Relaxed structures from a DFT study of these cases:
- the sublimation Ga2(C5H10N)2H4(s) → Ga2(C5H10N)2H4(g) (C5H10N has SMILES C1CC[N-]CC1); molecular crystal, 2 formula units per primitive cell
- the sublimation 1/2 Ga2(C5H10N)2H4(s) → GaC5H12N(g) (C5H10N has SMILES C1CC[N-]CC1); molecular crystal, 2 formula units per primitive cell
- gaseous Ga2(C5H10N)2H4 in the saturated vapor over solid Ga2(C5H10N)2H4 (C5H10N has SMILES C1CC[N-]CC1); molecular crystal, 2 formula units per primitive cell
- gaseous GaC5H12N in the saturated vapor over solid Ga2(C5H10N)2H4 (C5H10N has SMILES C1CC[N-]CC1); molecular crystal, 2 formula units per primitive cell
- gaseous Ga2(C5H10N)2H4 (C5H10N has SMILES C1CC[N-]CC1); 2 formula units per primitive cell
- gaseous GaC5H12N, the monomer of Ga2(C5H10N)2H4 (C5H10N has SMILES C1CC[N-]CC1); 2 formula units per primitive cell

They can include metastable forms, forms that only their symmetry keeps from distorting, and reference structures, such as a clean host or a free molecule. Many lattices were held, and may come from another functional.

The crystal (Ga2(C5H10N)2H4), relaxed in rev-vdW-DF2 with the lattice free:
{"group": "P2_1/c", "cell": {"a": 8.715, "b": 6.026, "c": 12.864, "beta": 93.48}, "sites": [["C", "4e", 0.133, 0.6451, 0.8414], ["C", "4e", 0.1925, 0.2315, 0.4], ["C", "4e", 0.3034, 0.7029, 0.8409], ["C", "4e", 0.3651, 0.1852, 0.4007], ["C", "4e", 0.3988, 0.0045, 0.3215], ["Ga", "4e", 0.1254, 0.5815, 0.069], ["H", "4e", 0.0637, 0.707, 0.3575], ["H", "4e", 0.093, 0.583, 0.7631], ["H", "4e", 0.1529, 0.2004, 0.8228], ["H", "4e", 0.1588, 0.6626, 0.573], ["H", "4e", 0.1676, 0.1435, 0.9593], ["H", "4e", 0.214, 0.0968, 0.6382], ["H", "4e", 0.32, 0.6702, 0.2808], ["H", "4e", 0.3413, 0.7227, 0.4169], ["H", "4e", 0.3687, 0.0671, 0.2419], ["H", "4e", 0.4062, 0.132, 0.4799], ["H", "4e", 0.4268, 0.16, 0.8841], ["H", "4e", 0.4776, 0.0362, 0.6745], ["N", "4e", 0.1028, 0.0276, 0.42]]}

A free molecule (10 C, 2 Ga, 24 H and 2 N atoms), relaxed in rev-vdW-DF2:
38
pbc="F F F"
H -2.429 3.624 -1.971
H -2.548 2.835 -3.554
H 2.429 -3.624 1.971
H 2.548 -2.835 3.554
H -0.343 1.725 -3.206
H -0.156 3.472 -2.959
H -2.631 0.592 -2.469
H -3.886 1.625 -1.758
H 0.343 -1.725 3.206
H 0.156 -3.472 2.959
H 2.631 -0.592 2.469
H 3.886 -1.625 1.758
H 0.996 2.16 -1.162
H -0.295 3.188 -0.502
H -2.437 2.127 0.188
H -2.621 0.369 0.002
H -0.996 -2.16 1.162
H 0.295 -3.188 0.502
H 2.437 -2.127 -0.188
H 2.621 -0.369 -0.002
H 1.321 1.598 1.53
H -1.08 0.409 2.303
H -1.321 -1.598 -1.53
H 1.08 -0.409 -2.303
C -2.156 2.709 -2.531
C 2.156 -2.709 2.531
C -0.633 2.566 -2.549
C -2.795 1.495 -1.853
C 0.633 -2.566 2.549
C 2.795 -1.495 1.853
C -0.096 2.303 -1.143
C -2.19 1.266 -0.469
C 0.096 -2.303 1.143
C 2.19 -1.266 0.469
N -0.716 1.108 -0.519
N 0.716 -1.108 0.519
Ga 0.089 0.662 1.296
Ga -0.089 -0.662 -1.296

A free molecule (5 C, 1 Ga, 12 H and 1 N atoms), relaxed in rev-vdW-DF2:
19
pbc="F F F"
H -2.06 2.683 1.559
H -2.293 2.661 -1.239
H -0.344 0.957 -2.079
H 1.28 0.775 -1.368
H 1.487 0.794 1.126
H 0.003 0.99 2.092
H -0.993 -1.286 -1.245
H 0.501 -1.415 -2.204
H -0.772 -1.266 1.412
H 0.86 -1.381 2.113
H 1.876 -1.465 -0.145
H 0.643 -2.731 -0.032
N -0.284 1.069 0.015
Ga -1.675 2.244 0.122
C 0.208 0.507 -1.238
C 0.408 0.526 1.179
C 0.08 -1.021 -1.263
C 0.289 -1.002 1.248
C 0.787 -1.638 -0.053
